Relaxed crystal structures

Mn2GeSe5 (P-3m1), relaxed in r2SCAN+rVV10:
{"group": "P-3m1", "cell": {"a": 3.62, "c": 16.48}, "sites": [["Mn", "2d", "1/3", "2/3", 0.3989], ["Ge", "1a", 0, 0, 0], ["Se", "1b", 0, 0, 0.5], ["Se", "2d", "1/3", "2/3", 0.6825], ["Se", "2d", "1/3", "2/3", 0.9098]]}

Mn2GeSe5 (P-1), relaxed in r2SCAN+rVV10:
{"group": "P-1", "cell": {"a": 6.361, "b": 9.486, "c": 7.2, "alpha": 65.31, "beta": 90.83, "gamma": 109.75}, "sites": [["Ge", "2i", 0.9824, 0.9354, 0.1827], ["Mn", "2i", 0.1996, 0.3997, -0.0033], ["Mn", "2i", 0.4011, 0.8005, 0.0022], ["Se", "2i", 0.3364, 0.9096, 0.2555], ["Se", "2i", 0.9107, 0.1311, 0.2658], ["Se", "2i", 0.6878, 0.678, 0.2768], ["Se", "2i", 0.496, 0.326, 0.2056], ["Se", "2i", 0.0971, 0.5247, 0.2082]]}

Mn2GeSe5 (P-1), relaxed in r2SCAN+rVV10:
{"group": "P-1", "cell": {"a": 9.642, "b": 10.443, "c": 7.458, "alpha": 90.02, "beta": 100.92, "gamma": 105.52}, "sites": [["Mn", "2i", 0.3103, 0.7009, 0.4539], ["Mn", "2i", 0.3069, 0.703, 0.9537], ["Mn", "2i", 0.0996, 0.3923, 0.645], ["Mn", "2i", 0.0996, 0.9087, 0.1567], ["Ge", "2i", 0.2975, 0.069, 0.7054], ["Ge", "2i", 0.2932, 0.329, 0.1897], ["Se", "2i", 0.076, 0.1478, 0.1558], ["Se", "2i", 0.1124, 0.6645, 0.1659], ["Se", "2i", 0.3065, 0.457, 0.9287], ["Se", "2i", 0.3106, 0.9501, 0.9769], ["Se", "2i", 0.0816, 0.1457, 0.6269], ["Se", "2i", 0.1121, 0.6398, 0.6466], ["Se", "2i", 0.3079, 0.4543, 0.462], ["Se", "2i", 0.3106, 0.9482, 0.4415], ["Se", "2i", 0.4997, 0.2358, 0.2494], ["Se", "2i", 0.4998, 0.2669, 0.7494]]}

Mn2GeSe5 (P3m1), relaxed in r2SCAN+rVV10:
{"group": "P3m1", "cell": {"a": 3.632, "c": 14.982}, "sites": [["Se", "1a", 0, 0, 0], ["Mn", "1c", "2/3", "1/3", 0.0912], ["Se", "1b", "1/3", "2/3", 0.1821], ["Se", "1a", 0, 0, 0.3697], ["Mn", "1c", "2/3", "1/3", 0.4609], ["Se", "1b", "1/3", "2/3", 0.5565], ["Ge", "1a", 0, 0, 0.6997], ["Se", "1c", "2/3", "1/3", 0.793]]}

Mn2GeSe5 (P21/m), relaxed in r2SCAN+rVV10:
{"group": "P2_1/m", "cell": {"a": 15.104, "b": 3.62, "c": 6.467, "beta": 82.06}, "sites": [["Mn", "2e", 0.095, 0.25, 0.0527], ["Mn", "2e", 0.2863, 0.75, 0.1534], ["Ge", "2e", 0.4773, 0.25, 0.2571], ["Se", "2e", -0.0004, 0.75, 0.2311], ["Se", "2e", 0.1912, 0.25, 0.3344], ["Se", "2e", 0.3839, 0.75, 0.4502], ["Se", "2e", 0.1894, 0.75, 0.8727], ["Se", "2e", 0.3839, 0.25, 0.9601]]}

Mn2GeSe5 (Pm), relaxed in r2SCAN+rVV10:
{"group": "Pm", "cell": {"a": 12.532, "b": 3.647, "c": 22.592, "beta": 91.08}, "sites": [["Ge", "1a", 0.029, 0, 0.063], ["Ge", "1a", 0.3686, 0, 0.0591], ["Ge", "1a", 0.7092, 0, 0.0499], ["Ge", "1b", 0.1945, 0.5, 0.939], ["Ge", "1b", 0.5316, 0.5, 0.9369], ["Ge", "1b", 0.8677, 0.5, 0.9357], ["Se", "1b", 0.2288, 0.5, 0.051], ["Se", "1b", 0.57, 0.5, 0.0492], ["Se", "1b", 0.8888, 0.5, 0.0536], ["Se", "1a", 1.0544, 0, 0.9506], ["Se", "1a", 0.3929, 0, 0.9458], ["Se", "1a", 0.7288, 0, 0.9352], ["Se", "1a", 0.2365, 0, 0.1935], ["Se", "1a", 0.734, 0, 0.1862], ["Se", "1b", -0.0089, 0.5, 0.1917], ["Se", "1b", 0.4799, 0.5, 0.1922], ["Mn", "1a", 0.4039, 0, 0.2545], ["Mn", "1a", 0.9049, 0, 0.2499], ["Mn", "1b", 0.1564, 0.5, 0.2544], ["Mn", "1b", 0.6534, 0.5, 0.2484], ["Se", "1a", 0.0722, 0, 0.313], ["Se", "1a", 0.5764, 0, 0.3105], ["Se", "1b", 0.3245, 0.5, 0.3152], ["Se", "1b", 0.8221, 0.5, 0.3091], ["Se", "1a", 0.2454, 0, 0.4373], ["Se", "1a", 0.7468, 0, 0.4368], ["Se", "1b", -0.0041, 0.5, 0.4374], ["Se", "1b", 0.4969, 0.5, 0.4364], ["Mn", "1a", 0.4157, 0, 0.4968], ["Mn", "1a", 0.915, 0, 0.4977], ["Mn", "1b", 0.1648, 0.5, 0.4978], ["Mn", "1b", 0.6656, 0.5, 0.4971], ["Se", "1a", 0.0838, 0, 0.5582], ["Se", "1a", 0.5845, 0, 0.5573], ["Se", "1b", 0.3352, 0.5, 0.5573], ["Se", "1b", 0.8339, 0.5, 0.558], ["Se", "1a", 0.257, 0, 0.6801], ["Se", "1a", 0.7574, 0, 0.6853], ["Se", "1b", 0.0059, 0.5, 0.6831], ["Se", "1b", 0.5075, 0.5, 0.6815], ["Mn", "1a", 0.4251, 0, 0.7407], ["Mn", "1a", -0.0721, 0, 0.7446], ["Mn", "1b", 0.1775, 0.5, 0.7408], ["Mn", "1b", 0.6742, 0.5, 0.7446], ["Se", "1a", 0.0997, 0, 0.8025], ["Se", "1a", 0.5899, 0, 0.8037], ["Se", "1b", 0.3454, 0.5, 0.8018], ["Se", "1b", 0.847, 0.5, 0.8063]]}

Mn2GeSe5 (P-3), relaxed in r2SCAN+rVV10:
{"group": "P-3", "cell": {"a": 6.32, "c": 30.607}, "sites": [["Ge", "2c", 0, 0, 0.0386], ["Mn", "2d", "1/3", "2/3", -0.0005], ["Se", "6g", 0.3634, -0.0023, 0.055], ["Ge", "2d", "1/3", "2/3", 0.1736], ["Ge", "2d", "1/3", "2/3", 0.2508], ["Mn", "2c", 0, 0, 0.2129], ["Mn", "2d", "1/3", "2/3", 0.7876], ["Se", "6g", 0.97, 0.6695, 0.1575], ["Se", "6g", 0.6976, 0.6676, 0.2676], ["Mn", "2c", 0, 0, 0.4091], ["Mn", "2d", "1/3", "2/3", 0.4097], ["Mn", "2d", "1/3", "2/3", 0.5908], ["Se", "6g", 0.6648, -0.0018, 0.365], ["Se", "6g", 0.3333, 0.0011, 0.4534]]}

Mn2GeSe5 (C2221), relaxed in r2SCAN+rVV10:
{"group": "C222_1", "cell": {"a": 22.971, "b": 6.057, "c": 5.544}, "sites": [["Ge", "4a", 0.0543, 0, 0], ["Mn", "4a", 0.8418, 0, 0], ["Mn", "4a", 0.682, 0, 0], ["Se", "4b", 0, 0.2403, 0.25], ["Se", "8c", 0.1037, 0.7302, 0.2401], ["Se", "8c", 0.2287, 0.1307, 0.165]]}

Mn2GeSe5 (P-1), relaxed in r2SCAN+rVV10:
{"group": "P-1", "cell": {"a": 6.434, "b": 9.869, "c": 7.322, "alpha": 66.74, "beta": 73.78, "gamma": 108.82}, "sites": [["Ge", "2i", 0.823, 0.8565, 0.3418], ["Mn", "2i", 0.1802, 0.3927, 0.0035], ["Mn", "2i", 0.4041, 0.8079, -0.0098], ["Se", "2i", 0.2252, 0.8898, 0.2635], ["Se", "2i", 0.7877, 0.1022, 0.268], ["Se", "2i", 0.5796, 0.6801, 0.2527], ["Se", "2i", 0.4013, 0.3072, 0.2431], ["Se", "2i", 0.0264, 0.5136, 0.2235]]}

Mn2GeSe5 (P-1), relaxed in HSE06+D3:
{"group": "P-1", "cell": {"a": 6.341, "b": 9.488, "c": 7.047, "alpha": 63.57, "beta": 90.63, "gamma": 109.69}, "sites": [["Ge", "2i", 0.9787, 0.9307, 0.1895], ["Mn", "2i", 0.1982, 0.3957, -0.0051], ["Mn", "2i", 0.4033, 0.8042, 0.0037], ["Se", "2i", 0.3279, 0.9007, 0.2694], ["Se", "2i", 0.8995, 0.1201, 0.2758], ["Se", "2i", 0.6814, 0.6725, 0.2932], ["Se", "2i", 0.4943, 0.3184, 0.2125], ["Se", "2i", 0.096, 0.5189, 0.2169]]}

Mn2GeSe5 (C2221), relaxed in HSE06+D3:
{"group": "C222_1", "cell": {"a": 22.634, "b": 5.993, "c": 5.53}, "sites": [["Ge", "4a", 0.0536, 0, 0], ["Mn", "4a", 0.8406, 0, 0], ["Mn", "4a", 0.6797, 0, 0], ["Se", "4b", 0, 0.2439, 0.25], ["Se", "8c", 0.1018, 0.7296, 0.2434], ["Se", "8c", 0.2305, 0.1314, 0.1603]]}

Mn2GeSe5 (R-3m), relaxed in r2SCAN+rVV10:
{"group": "R-3m", "cell": {"a": 3.638, "c": 89.201}, "sites": [["Mn", "3a", 0, 0, 0], ["Mn", "3b", 0, 0, 0.5], ["Mn", "6c", 0, 0, 0.0622], ["Ge", "6c", 0, 0, 0.1266], ["Se", "6c", 0, 0, 0.1828], ["Se", "6c", 0, 0, 0.2558], ["Se", "6c", 0, 0, 0.3181], ["Se", "6c", 0, 0, 0.3804], ["Se", "6c", 0, 0, 0.4442]]}
